Relaxed structures: amorphous Ca70Mg20La10

A learned potential made each cell by melting and quenching, and DFT then relaxed it at 0 K.

A cell of the glass, with its volume free (70 Ca, 10 La and 20 Mg atoms), relaxed in r2SCAN:
100
Lattice="15.6963 0 0 0 15.6963 0 0 0 15.6963" pbc="T T T"
Ca 1.292 7.724 0.181
Ca 3.306 1.807 0.288
Mg 12.437 0.085 0.45
Mg 1.199 11.409 0.474
Ca 13.795 12.584 0.468
Mg 10.721 6.791 0.573
Ca 3.261 13.906 0.661
Ca 4.24 10.046 1.253
La 7.641 3.675 1.447
Mg 0.131 15.212 1.393
Ca 7.476 7.522 1.735
Ca 6.42 0.059 1.82
Ca 1.107 4.292 1.927
Ca 10.197 13.566 1.867
Ca 13.542 6.433 2.319
Mg 10.17 1.334 2.415
Ca 11.216 9.732 2.379
Ca 13.745 2.464 2.737
La 15.153 9.954 2.813
Ca 7.674 11.078 2.842
Ca 3.752 6.627 3.289
Ca 4.512 3.072 3.548
Ca 10.303 5.2 3.471
La 0.786 12.582 3.653
Ca 13.287 14.659 3.702
Ca 4.722 12.897 4.012
Ca 1.926 0.422 4.144
Mg 2.687 9.898 4.161
Mg 5.683 8.907 4.44
La 7.801 2.618 4.634
Mg 6.828 5.822 4.638
Ca 0.429 7.108 4.725
Ca 8.442 14.713 4.803
Mg 8.78 8.37 5.103
Mg 13.433 11.634 5.108
Ca 11.128 1.882 5.498
Ca 10.174 11.514 5.544
Ca 12.372 8.32 5.69
Ca 1.7 4.009 6.088
Ca 13.422 4.693 6.134
Mg 0.357 10.167 6.287
Ca 5.193 0.15 6.518
Ca 14.687 1.239 6.553
Ca 6.631 10.848 6.834
Ca 3.285 8.141 6.863
Ca 9.56 5.196 6.972
Ca 15.652 13.581 6.975
Ca 11.767 14.343 7.02
Ca 5.334 4.032 7.319
Ca 3.202 12.123 7.314
Ca 6.774 7.317 7.968
Ca 8.464 1.653 8.3
Ca 14.946 7.351 8.273
Ca 8.011 13.684 8.269
Ca 9.85 9.424 8.534
Ca 13.528 11.032 8.538
Ca 2.177 0.909 8.661
Ca 12.078 1.962 9.219
Ca 15.437 3.723 9.454
Mg 13.93 14.791 9.567
Ca 2.629 6.007 9.686
Mg 7.936 4.731 9.865
Ca 1.245 9.94 9.892
Ca 11.519 5.958 9.957
Ca 4.895 9.551 10.234
Ca 10.959 13.124 10.29
Ca 4.957 13.878 10.33
Ca 5.47 2.11 10.587
Ca 1.225 13.489 10.61
Mg 8.453 7.702 11.211
Mg 15.359 0.894 11.438
Ca 7.914 11.248 11.494
Ca 11.935 9.413 11.666
Ca 5.483 5.735 11.782
Ca 8.19 15.207 11.801
Ca 9.684 3.022 12.032
Ca 15.017 7.063 12.077
La 13.986 12.399 12.139
Ca 13.415 3.689 12.382
Ca 2.732 0.564 12.637
Ca 12.296 0.138 12.73
Mg 2.767 8.006 12.663
Ca 1.804 4.299 13.069
La 0.106 10.42 13.318
Ca 3.525 11.766 13.263
Mg 11.66 6.381 13.388
Mg 5.468 15.001 13.849
Ca 5.943 8.769 13.883
Ca 10.711 12.763 14.014
La 6.524 2.39 14.134
Ca 8.408 5.716 14.067
Mg 0.574 13.969 14.116
Ca 9.528 9.382 14.612
Ca 15.208 1.75 14.832
La 9.062 0.643 15.028
Mg 14.492 5.267 15.093
La 13.418 8.875 15.111
Ca 7.02 12.484 15.181
Ca 4.547 5.495 15.51
La 11.374 3.5 15.554

A cell of the glass, with its volume free (70 Ca, 10 La and 20 Mg atoms), relaxed in r2SCAN:
100
Lattice="15.7176 0 0 0 15.7176 0 0 0 15.7176" pbc="T T T"
Ca 0.971 15.638 0.04
Ca 8.596 7.16 0.055
Ca 12.799 11.295 0.109
La 6.435 13.635 0.954
Mg 1.875 2.968 1.243
Ca 14.905 8.553 1.339
La 14.081 2.23 1.455
La 5.304 8.192 1.508
Ca 8.138 3.653 1.728
Mg 7.775 10.459 1.915
Ca 0.693 12.263 2.08
Mg 4.211 11.276 2.237
La 11.193 1.421 2.307
Ca 2.333 6.306 2.279
Ca 4.845 1.644 2.403
Ca 11.001 9.046 2.5
Ca 10.136 13.208 2.511
Mg 3.526 14.375 2.539
Ca 12.059 5.362 2.609
Mg 5.363 5.033 2.759
Ca 13.741 14.596 3.22
Mg 13.414 11.012 3.519
La 8.121 0.382 3.633
Ca 15.678 4.465 3.86
Ca 8.038 7.04 3.856
Ca 1.299 0.76 4.049
La 6.396 13.137 4.015
Ca 2.076 9.396 4.128
Mg 5.586 9.867 4.632
Mg 3.237 3.665 4.71
Ca 14.27 7.828 4.672
Mg 6.44 3.314 5.005
Ca 9.813 3.623 5.093
Ca 9.005 10.549 5.183
Ca 4.883 6.724 5.464
Mg 10.849 0.303 5.61
Ca 13.333 2.427 5.573
Mg 15.249 12.131 5.558
Ca 2.941 12.826 5.578
Ca 11.872 12.955 5.911
Ca 4.875 0.325 5.981
Ca 10.632 7.249 6.523
Mg 12.607 9.879 6.504
Ca 1.711 6.396 6.639
Mg 0.897 2.966 6.844
Mg 0.167 9.691 7.011
Ca 8.394 14.018 7.085
Ca 14.985 15.092 7.079
Mg 6.371 11.536 7.155
La 7.603 5.421 7.447
Mg 7.122 8.691 7.355
Ca 14.109 5.779 7.714
Ca 3.655 9.791 7.776
Ca 8.168 1.733 7.94
Ca 4.565 3.473 8.041
Ca 9.935 10.913 8.801
Ca 10.871 4.203 8.875
La 13.756 11.734 8.935
Ca 11.627 15.251 8.927
Ca 2.233 0.765 9.096
Ca 1.41 12.53 9.107
Ca 5.085 13.662 9.256
Ca 14.239 2.405 9.453
Ca 4.787 6.897 9.569
Mg 8.655 7.597 9.821
Ca 0.65 8.349 9.861
Ca 1.54 4.556 9.959
Ca 12.274 8.308 9.953
Mg 7.486 4.284 10.477
La 6.703 10.442 10.576
Ca 6.056 1.085 11.069
Ca 8.721 13.868 11.058
Ca 14.821 14.911 11.157
Ca 10.323 1.7 11.776
Mg 4.598 4.119 11.76
Ca 14.059 5.519 11.799
Ca 3.127 10.596 11.894
Ca 10.152 5.716 12.144
Ca 12.106 12.331 12.104
Ca 2.825 14.608 12.149
Ca 9.772 9.402 12.62
Ca 6.432 7.084 12.731
Ca 2.405 6.765 12.894
Ca 14.749 9.166 13.011
Mg 6.088 13.597 13.045
Ca 1.837 2.613 13.084
Ca 13.984 2.144 13.316
Ca 7.497 3.577 13.758
Ca 0.085 12.5 13.773
Ca 6.108 10.379 14.469
Ca 4.797 0.838 14.678
Ca 9.225 12.348 14.687
Ca 12.231 7.31 14.859
Ca 12.483 14.961 15.034
Ca 8.729 0.341 15.109
Ca 11.212 3.674 15.093
La 3.567 12.93 15.211
Ca 4.416 4.753 15.301
Ca 15.474 5.2 15.352
Ca 2.302 9.45 15.492

A cell of the glass, with its volume free (70 Ca, 10 La and 20 Mg atoms), relaxed in r2SCAN:
100
Lattice="15.6716 0 0 0 15.6716 0 0 0 15.6716" pbc="T T T"
Mg 15.524 2.901 0.415
La 2.314 13.065 0.446
La 6.521 15.267 0.658
Ca 3.513 7.582 0.891
Mg 9.859 14.933 0.878
Mg 11.937 7.645 1.084
Ca 11.623 11.514 1.063
Ca 12.371 4.266 1.232
Mg 9.388 5.797 1.344
Ca 15.333 6.762 1.311
Ca 6.228 3.998 1.494
Ca 12.964 0.766 1.81
Mg 0.833 10.081 1.861
Ca 2.462 4.193 2.257
Ca 6.89 8.018 2.262
Ca 14.729 13.057 2.414
La 4.491 13.773 2.389
Ca 1.168 0.5 2.576
Ca 9.076 2.035 2.669
Ca 7.824 11.973 2.832
Mg 13.766 9.377 3.094
Ca 4.646 1.441 3.539
Ca 10.198 9.16 3.46
Ca 3.902 10.356 3.546
Ca 15.032 3.529 3.911
Ca 10.815 14.416 4.022
Mg 7.315 15.095 4.031
Ca 12.607 6.373 4.381
Ca 1.252 7.236 4.613
Ca 8.857 5.576 4.741
Ca 5.051 5.574 4.833
Ca 11.566 2.643 5.071
Ca 0.63 10.899 5.099
Mg 7.224 2.591 5.388
Ca 12.644 11.604 5.375
Ca 2.339 14.032 5.365
Ca 14.481 0.01 5.534
Mg 5.802 12.751 5.477
Ca 6.586 9.254 6.019
Ca 2.245 2.442 6.477
Ca 9.103 12.027 6.589
Ca 5.254 0.028 6.859
Ca 10.391 8.447 6.943
Ca 14.052 8.528 6.973
Ca 8.816 15.658 7.03
Mg 3.707 11.329 7.083
Ca 15.062 4.809 7.497
Ca 9.43 3.381 7.948
Mg 11.879 5.596 7.921
Ca 12.043 14.559 7.941
Mg 12.747 2.282 8.009
Ca 3.072 6.329 7.957
Ca 15.328 12.765 8.173
Ca 5.581 3.409 8.274
Ca 7.71 6.562 8.468
Ca 1.526 9.537 8.603
Ca 6.305 12.587 8.988
Ca 12.015 11.036 9.203
Ca 2.93 14.023 9.164
Ca 15.522 0.88 9.272
Mg 8.605 9.965 9.377
La 5.309 8.911 9.692
Mg 9.507 13.358 10.033
Ca 7.043 0.502 10.276
Ca 14.475 7.264 10.377
La 1.635 4.047 10.472
Ca 10.728 1.049 10.613
Ca 10.941 7.736 10.748
La 12.948 3.959 10.925
La 3.396 1.55 10.988
Ca 5.181 5.406 11.234
Ca 8.78 4.257 11.415
Ca 15.088 10.884 11.456
Ca 3.413 11.216 11.552
Ca 13.38 14.373 11.649
Ca 2.165 7.531 11.731
Mg 7.845 7.763 11.791
Ca 7.403 11.162 12.26
Ca 1.296 14.127 12.549
La 0.293 2.094 12.783
Ca 11.142 11.557 12.814
Ca 5.122 14.174 13.006
Mg 5.023 8.539 13.25
Ca 9.1 14.844 13.251
Ca 6.109 2.329 13.455
Ca 14.871 5.443 13.679
La 12.863 1.907 13.795
La 11.023 5.838 13.891
Ca 13.452 8.894 14.133
Ca 2.944 4.626 14.167
Ca 1.573 9.848 14.375
Ca 7.007 6.069 14.464
Mg 14.687 12.227 14.669
Ca 9.411 2.604 14.862
Mg 12.294 14.27 14.88
Ca 9.184 9.012 15.014
Mg 15.263 15.327 15.217
Ca 3.061 1.005 15.283
Mg 8.557 12.403 15.279
Ca 5.421 11.009 15.588

A cell of the glass, with its volume free (70 Ca, 10 La and 20 Mg atoms), relaxed in r2SCAN:
100
Lattice="15.7163 0 0 0 15.7163 0 0 0 15.7163" pbc="T T T"
Ca 12.492 13.388 0.41
Ca 0.317 14.041 0.599
Mg 10.596 10.59 0.809
Mg 15.044 10.588 0.792
La 9.091 7.564 0.976
La 12.309 7.629 1.22
Ca 13.456 1.657 1.274
Ca 5.992 5.872 1.424
Ca 2.833 9.082 1.803
Mg 14.502 5.008 1.959
La 4.561 2.486 2.098
Ca 8.083 2.567 2.243
La 11.192 4.425 2.205
Mg 7.78 10.971 2.242
Ca 2.285 5.375 2.26
Ca 0.755 1.919 2.663
La 7.009 14.532 2.794
Mg 4.935 11.768 2.885
Mg 10.035 12.654 3.112
Ca 10.88 0.046 3.169
Ca 3.329 14.984 3.185
Ca 1.306 11.931 3.305
Ca 13.166 11.27 3.406
Ca 15.281 8.203 3.673
Ca 10.117 9.235 3.932
La 6.055 8.595 4.118
Mg 5.198 4.901 4.536
Ca 14.511 14.717 4.469
Mg 13.195 2.377 4.563
Ca 8.348 5.89 4.601
Ca 15.44 4.674 5.202
Ca 12.071 6.409 5.233
Ca 6.311 1.357 5.418
Ca 9.976 2.763 5.352
Ca 2.87 2.611 5.479
Ca 2.808 7.02 5.569
Mg 5.323 13.659 5.614
Ca 3.648 10.645 5.683
Mg 11.525 13.177 5.702
Mg 8.946 14.978 5.803
La 8.057 11.575 5.886
Ca 0.075 10.848 6.658
Mg 11.946 0.338 6.877
Ca 2.171 14.204 6.869
Ca 12.159 10.057 7
Mg 9.203 8.336 7.107
Ca 15.335 1.499 7.361
Ca 6.024 4.366 7.767
Mg 9.263 5.228 7.803
La 5.993 7.946 7.771
Ca 12.474 3.804 7.919
Ca 14.852 7.125 8.086
Ca 5.241 11.608 8.532
Ca 13.998 13.525 8.528
Ca 6.725 14.698 8.53
Ca 9.04 1.801 8.551
Ca 2.094 4.73 8.595
Ca 3.968 1.364 8.759
Mg 11.475 7.031 8.75
Ca 10.114 13.457 8.84
Ca 2.531 8.796 8.888
Mg 8.22 10.498 9.295
La 8.283 7.268 10.347
Ca 2.209 12.409 10.301
Ca 14.99 10.014 10.446
Ca 12.354 0.686 10.525
Ca 11.264 9.958 10.517
Ca 0.852 0.185 10.631
Mg 4.641 6.197 10.637
Ca 14.884 3.669 11.023
Ca 10.481 4.231 11.177
Ca 6.617 3.396 11.358
Ca 13.262 6.924 11.644
La 1.32 6.886 11.688
Ca 4.964 9.403 11.682
Ca 7.083 12.524 11.842
Ca 8.568 0.27 11.859
Ca 4.613 15.318 11.912
Ca 2.954 3.333 11.981
Ca 14.535 13.024 12.524
Ca 10.929 13.168 12.559
Mg 1.83 14.009 13.285
Ca 6.838 6.641 13.459
Ca 8.989 9.857 13.475
Mg 10.52 6.947 13.569
Ca 14.6 0.763 13.727
Ca 1.671 10.484 13.774
Ca 12.836 9.921 14.003
Ca 3.457 6.743 14.449
Ca 12.718 4.443 14.472
Mg 5.046 3.721 14.643
Ca 8.771 4.05 14.655
Ca 0.698 3.976 14.85
Ca 10.616 0.849 14.914
Ca 6.537 0.735 15.038
Ca 2.701 0.936 15.057
Ca 15.521 7.456 15.204
Ca 4.396 13.183 15.496
Ca 8.543 13.156 15.452
Ca 5.92 9.71 15.604

A cell of the glass, with its volume free (70 Ca, 10 La and 20 Mg atoms), relaxed in r2SCAN:
100
Lattice="15.7122 0 0 0 15.7122 0 0 0 15.7122" pbc="T T T"
Ca 1.216 1.04 0.032
Mg 8.142 12.172 0.112
Ca 4.342 8.883 0.162
Ca 11.164 13.832 0.24
Mg 10.69 10.224 0.302
La 9.318 7.023 0.539
Ca 8.3 2.944 0.581
La 15.23 4.596 0.735
La 12.924 7.02 0.786
Ca 4.208 3.291 1.098
Mg 11.542 3.929 1.091
La 13.582 1.293 1.4
Ca 4.832 12.239 1.669
Ca 13.631 11.056 1.815
Ca 7.438 14.935 1.869
La 7.734 9.449 1.971
Ca 2.132 6.559 2.499
Ca 0.456 14.088 2.678
Ca 5.99 6.288 2.788
Ca 1.646 10.352 2.8
Ca 3.912 15.646 3.005
Ca 10.47 1.002 3.14
Mg 11.087 8.563 3.179
Ca 10.012 12.18 3.342
Mg 12.873 14.035 3.356
Ca 0.969 2.346 3.469
Ca 9.555 5.265 3.718
Mg 4.742 9.352 3.71
Ca 13.236 4.429 3.848
Ca 14.612 7.992 4.116
Ca 6.882 2.591 4.16
La 6.733 11.879 4.727
Ca 3.649 4.05 4.923
Ca 13.85 0.924 5.212
Mg 0.471 5.187 5.418
Ca 3.227 12.559 5.36
Ca 8.629 8.774 5.488
Ca 7.803 15.129 5.784
Mg 1.126 15.261 5.765
Ca 2.752 7.823 5.99
Ca 12.037 10.462 6.004
Ca 15.147 12.338 6.153
Ca 4.046 0.725 6.429
Ca 11.671 6.742 6.486
Ca 11.434 14.243 6.501
Ca 10.325 2.443 6.582
Ca 6.335 6.002 6.63
Mg 0.9 2.371 6.887
La 5.554 10.164 6.954
Ca 13.741 3.904 7.469
Ca 15.213 7.396 7.948
Ca 8.8 11.765 8.088
Ca 6.703 2.497 8.162
Mg 1.885 13.712 8.308
Ca 5.442 13.675 8.307
Ca 2.853 4.699 8.353
Mg 7.79 8.154 8.709
Ca 2.193 10.292 8.807
Ca 14.61 15.585 8.783
Ca 9.396 5.124 8.979
Mg 4.626 7.658 9.227
Ca 10.941 8.975 9.534
Ca 2.453 1.042 9.553
Ca 9.251 15.367 9.6
Ca 12.598 12.347 9.662
Ca 11.923 2.298 10.303
Ca 15.669 3.715 10.526
Ca 12.714 5.949 10.558
Mg 0.153 12.389 10.636
Ca 6.146 10.24 10.707
Ca 5.418 4.794 11.098
Ca 14.689 9.172 11.111
Ca 5.671 0.695 11.199
La 1.958 6.969 11.177
Mg 7.036 13.366 11.214
Ca 3.366 13.351 11.353
Ca 8.528 7.111 11.937
Ca 8.655 2.883 12.099
Ca 0.274 15.246 12.385
La 2.37 9.823 12.465
Ca 9.695 11.642 12.547
Ca 12.119 14.986 12.487
Mg 5.041 7.791 12.593
Ca 2.664 2.754 12.811
Mg 14.768 6.164 13.323
Ca 11.753 8.495 13.364
Ca 14.059 2.549 13.625
Ca 13.751 11.679 13.569
Ca 11.196 4.842 13.743
Ca 8.238 15.209 13.811
Mg 5.873 2.671 13.919
Ca 5.54 11.864 13.853
Mg 7.639 9.304 14.286
Ca 2.685 5.904 14.491
Ca 4.499 15.357 14.73
Mg 10.96 1.452 14.856
La 6.685 5.913 14.884
Ca 1.648 12.499 15.042
Ca 0.202 8.686 15.244
Mg 14.432 14.395 15.361

A cell of the glass, with its volume free (70 Ca, 10 La and 20 Mg atoms), relaxed in r2SCAN:
100
Lattice="15.7014 0 0 0 15.7014 0 0 0 15.7014" pbc="T T T"
Mg 15.555 5.962 0.007
Ca 2.171 1.056 0.331
Ca 9.954 8.419 0.386
Mg 5.333 15.177 0.459
Ca 1.864 9.234 0.819
Ca 3.257 5.671 1.019
Ca 14.692 12.356 1.169
Ca 2.498 13.129 1.313
La 7.006 1.984 1.987
Ca 12.562 2.579 2.322
Ca 0.482 3.683 2.388
Mg 9.729 4.509 2.624
Ca 12.995 6.272 2.564
Ca 6.951 8.527 2.567
La 8.928 11.573 2.566
Ca 11.327 14.527 2.611
Mg 3.77 2.762 2.706
Ca 15.37 15.596 2.852
La 6.254 4.905 3.064
La 7.435 14.243 3.124
Mg 0.492 7.076 3.203
Ca 12.311 10.27 3.232
Ca 4.091 15.443 3.609
Ca 3.689 8.195 3.744
Ca 4.905 11.665 3.723
Ca 0.59 10.459 4.191
Ca 9.841 7.575 4.335
Mg 2.975 4.96 4.617
Ca 9.452 1.6 4.772
Mg 11.528 4.659 5.395
Ca 13.673 13.146 5.414
Ca 1.587 1.66 5.533
Mg 8.399 4.604 5.718
Ca 13.102 1.415 5.839
Ca 5.73 2.315 5.839
Ca 15.088 4.637 5.774
Ca 7.619 10.404 5.949
Ca 9.795 13.629 5.855
Ca 13.525 7.875 6.034
Ca 2.113 13.43 6.103
Ca 5.818 6.814 6.286
La 1.553 7.481 6.485
Ca 6.051 14.033 6.632
Ca 3.81 10.254 7.238
Ca 11.226 10.494 7.24
La 9.739 6.853 7.912
Ca 2.883 4.168 7.962
Ca 15.328 10.719 8.092
Ca 15.287 15.146 8.163
Mg 12.867 5.383 8.283
Ca 10.301 3.052 8.411
Ca 11.504 15.082 8.775
Ca 3.328 0.455 8.886
Ca 6.755 4.541 9.163
La 0.287 6.916 9.232
Ca 14.96 2.942 9.348
Ca 6.957 9.037 9.307
Mg 12.83 8.334 9.474
Ca 8.574 12.363 9.488
Ca 3.874 7.248 9.677
Ca 4.706 12.679 9.835
Ca 7.267 0.376 9.875
Mg 10.085 9.248 10.332
Mg 2.227 9.956 10.312
Ca 12.335 11.791 10.802
Ca 1.087 13.126 10.759
Ca 11.175 5.872 11.085
Mg 2.08 4.526 11.151
Mg 4.782 2.283 11.513
Ca 13.982 15.148 11.728
Ca 14.949 9.376 11.867
Ca 12.046 2.413 11.992
Ca 1.347 1.417 12.059
Ca 5.03 10.056 12.224
Ca 8.315 3.321 12.286
Ca 14.656 5.519 12.347
Ca 10.082 14.803 12.314
Ca 8.179 7.253 12.366
Mg 6.853 13.391 12.454
Ca 5.009 5.447 12.609
Mg 11.621 8.753 12.937
Ca 8.683 10.778 13.114
Ca 3.9 14.745 13.112
La 2.036 7.413 13.207
Mg 14.374 12.225 13.522
Mg 7.028 0.571 13.568
Ca 1.976 11.376 13.701
Mg 1.949 4.067 14.156
Mg 0.468 14.541 14.343
La 14.664 2.648 14.684
Ca 11.79 5.293 14.823
La 5.054 2.851 14.995
Ca 11.496 11.762 15.114
Ca 12.888 15.257 15.124
Ca 5.4 8.079 15.181
Ca 9.932 1.95 15.426
Ca 14.007 8.869 15.413
Ca 8.619 14.174 15.523
Ca 7.871 5.241 15.59
Ca 5.822 11.785 15.694
